Relaxed crystal structures

Cs4TlBr6 (P4/mnc), relaxed in r2SCAN+rVV10:
{"group": "P4/mnc", "cell": {"a": 9.536, "c": 9.489}, "sites": [["Cs", "8g", 0.1517, 0.6517, 0.25], ["Tl", "2a", 0, 0, 0], ["Br", "4e", 0, 0, 0.3045], ["Br", "8h", 0.1211, 0.3113, 0]]}

Gd2Zr2O7 (Fd-3m), relaxed in r2SCAN+rVV10:
{"group": "Fd-3m", "origin": 2, "cell": {"a": 10.544}, "sites": [["Gd", "16c", 0, 0, 0], ["Zr", "16d", 0.5, 0.5, 0.5], ["O", "8a", 0.125, 0.125, 0.125], ["O", "48f", 0.4117, 0.125, 0.125]]}

Y3CoO6 (Cmc21), relaxed in r2SCAN+rVV10:
{"group": "Cmc2_1", "cell": {"a": 8.82, "b": 11.035, "c": 5.398}, "sites": [["Y", "4a", 0, 0.1027, 0], ["Y", "8b", 0.1962, 0.3918, 0.0509], ["Co", "4a", 0, 0.3149, 0.5787], ["O", "4a", 0, 0.2832, 0.2491], ["O", "4a", 0, 0.4599, 0.7471], ["O", "8b", 0.1566, 0.237, 0.7662], ["O", "8b", 0.1608, 0.0172, 0.2767]]}

Y3CoO6 (Cmc21), relaxed in r2SCANh:
{"group": "Cmc2_1", "cell": {"a": 8.832, "b": 11.057, "c": 5.4}, "sites": [["Y", "4a", 0, 0.1025, 0], ["Y", "8b", 0.1966, 0.3915, 0.0501], ["Co", "4a", 0, 0.3143, 0.5794], ["O", "4a", 0, 0.2843, 0.2494], ["O", "4a", 0, 0.4585, 0.7465], ["O", "8b", 0.1561, 0.2367, 0.7656], ["O", "8b", 0.1608, 0.017, 0.2765]]}

CdMnI4 (C2/m), relaxed in r2SCAN+rVV10:
{"group": "C2/m", "cell": {"a": 15.572, "b": 4.186, "c": 7.275, "beta": 117.87}, "sites": [["Cd", "2a", 0, 0, 0], ["Mn", "2d", 0, 0.5, 0.5], ["I", "4i", 0.1219, 0, 0.7809], ["I", "4i", 0.3765, 0, 0.7022]]}

ZrVO4 (P2/c), relaxed in r2SCAN+rVV10:
{"group": "P2/c", "cell": {"a": 4.85, "b": 5.136, "c": 5.014, "beta": 97.13}, "sites": [["Zr", "2e", 0, 0.2392, 0.25], ["V", "2f", 0.5, 0.6964, 0.25], ["O", "4g", 0.2384, 0.0801, 0.5966], ["O", "4g", 0.2546, 0.4347, 0.9832]]}

ZrTiO4 (P2/c), no spin, relaxed in r2SCAN+rVV10:
{"group": "P2/c", "cell": {"a": 4.893, "b": 5.16, "c": 5.043, "beta": 97.44}, "sites": [["Zr", "2f", 0.5, 0.7372, 0.25], ["Ti", "2e", 0, 0.1952, 0.25], ["O", "4g", 0.245, 0.9373, 0.5084], ["O", "4g", 0.2604, 0.4247, 0.4079]]}

Ca2VO3 (P-3m1), relaxed in r2SCAN+rVV10:
{"group": "P-3m1", "cell": {"a": 3.264, "c": 7.837}, "sites": [["Ca", "2d", "1/3", "2/3", 0.3209], ["V", "1a", 0, 0, 0], ["O", "1b", 0, 0, 0.5], ["O", "2d", "1/3", "2/3", 0.8568]]}

Y3CoO6 (R-3), relaxed in r2SCAN+rVV10:
{"group": "R-3", "cell": {"a": 9.289, "c": 10.324}, "sites": [["Y", "18f", 0.0442, 0.2683, 0.1959], ["Co", "3a", 0, 0, 0], ["Co", "3b", 0, 0, 0.5], ["O", "18f", 0.0303, 0.1965, 0.4017], ["O", "18f", 0.1846, 0.1562, 0.1068]]}
